Relaxed crystal structures

CoF4 (P21/c), relaxed in r2SCAN:
{"group": "P2_1/c", "cell": {"a": 5.622, "b": 4.787, "c": 5.331, "beta": 121.82}, "sites": [["Co", "2a", 0, 0, 0], ["F", "4e", 0.11, 0.3061, 0.2425], ["F", "4e", 0.3267, 0.8692, 0.2027]]}

CoF4 (Cmce), relaxed in r2SCAN:
{"group": "Cmce", "cell": {"a": 5.45, "b": 9.82, "c": 4.64}, "sites": [["Co", "4a", 0, 0, 0], ["F", "8e", 0.25, 0.0732, 0.25], ["F", "8f", 0, 0.1531, 0.8041]]}

CoF4 (I-43m), relaxed in r2SCAN:
{"group": "I-43m", "cell": {"a": 5.396}, "sites": [["Co", "2a", 0, 0, 0], ["F", "8c", 0.1851, 0.1851, 0.1851]]}

Co3F14 (P-3), relaxed in r2SCAN:
{"group": "P-3", "cell": {"a": 7.665, "c": 4.584}, "sites": [["Co", "1a", 0, 0, 0], ["Co", "2d", "2/3", "1/3", 0.3882], ["F", "2d", "2/3", "1/3", 0.7658], ["F", "6g", 0.4701, 0.1053, 0.2715], ["F", "6g", 0.1564, 0.2026, 0.2175]]}

CoF4 (Cmce), relaxed in r2SCAN:
{"group": "Cmce", "cell": {"a": 5.417, "b": 9.657, "c": 4.653}, "sites": [["Co", "4a", 0, 0, 0], ["F", "8e", 0.25, 0.0719, 0.25], ["F", "8f", 0, 0.1507, 0.822]]}

Co2F7 (P21), relaxed in r2SCAN:
{"group": "P2_1", "cell": {"a": 4.915, "b": 5.155, "c": 8.727, "beta": 106.19}, "sites": [["Co", "2a", 0.362, 0.0016, 0.2092], ["Co", "2a", 0.1386, 0, 0.7765], ["F", "2a", 0.1455, 0.025, 0.0003], ["F", "2a", 0.5584, 0.9783, 0.402], ["F", "2a", 0.1409, 0.9681, 0.5816], ["F", "2a", 0.637, 0.1774, 0.1561], ["F", "2a", 0.2128, 0.3075, 0.2532], ["F", "2a", 0.5092, 0.699, 0.1603], ["F", "2a", 1.0729, 0.8291, 0.251]]}

CoZrF7 (Cmcm), relaxed in r2SCAN:
{"group": "Cmcm", "cell": {"a": 5.659, "b": 15.73, "c": 5.638}, "sites": [["Co", "4c", 0, 0.1245, 0.25], ["Zr", "4c", 0, 0.38, 0.25], ["F", "4c", 0, 0.0144, 0.25], ["F", "4c", 0, 0.2452, 0.25], ["F", "4c", 0, 0.5012, 0.25], ["F", "16h", 0.2464, 0.134, 0.0006]]}

Co2F7 (P1), relaxed in r2SCAN:
{"group": "P1", "cell": {"a": 5.8, "b": 5.042, "c": 4.731, "alpha": 90.94, "beta": 127.35, "gamma": 92.38}, "sites": [["Co", "1a", 0, 0, 0], ["Co", "1a", 0.1187, 0.5042, 0.6215], ["F", "1a", 0.1103, 0.3189, 0.2596], ["F", "1a", 0.8967, 0.6866, 0.736], ["F", "1a", -0.0777, 0.1906, 0.6296], ["F", "1a", 1.084, 0.8176, 0.3797], ["F", "1a", 0.3492, 0.9746, 0.137], ["F", "1a", 0.6502, 0.0224, 0.858], ["F", "1a", 0.4747, 0.4935, 0.9848]]}

CoF4 (Cmc21), relaxed in r2SCAN:
{"group": "Cmc2_1", "cell": {"a": 8.768, "b": 4.775, "c": 8.166}, "sites": [["Co", "4a", 0, -0.0614, 0], ["F", "4a", 0, 0.1912, 0.3009], ["F", "4a", 0, 0.2986, 0.9748], ["F", "8b", 0.1625, 0.8197, 0.0965]]}
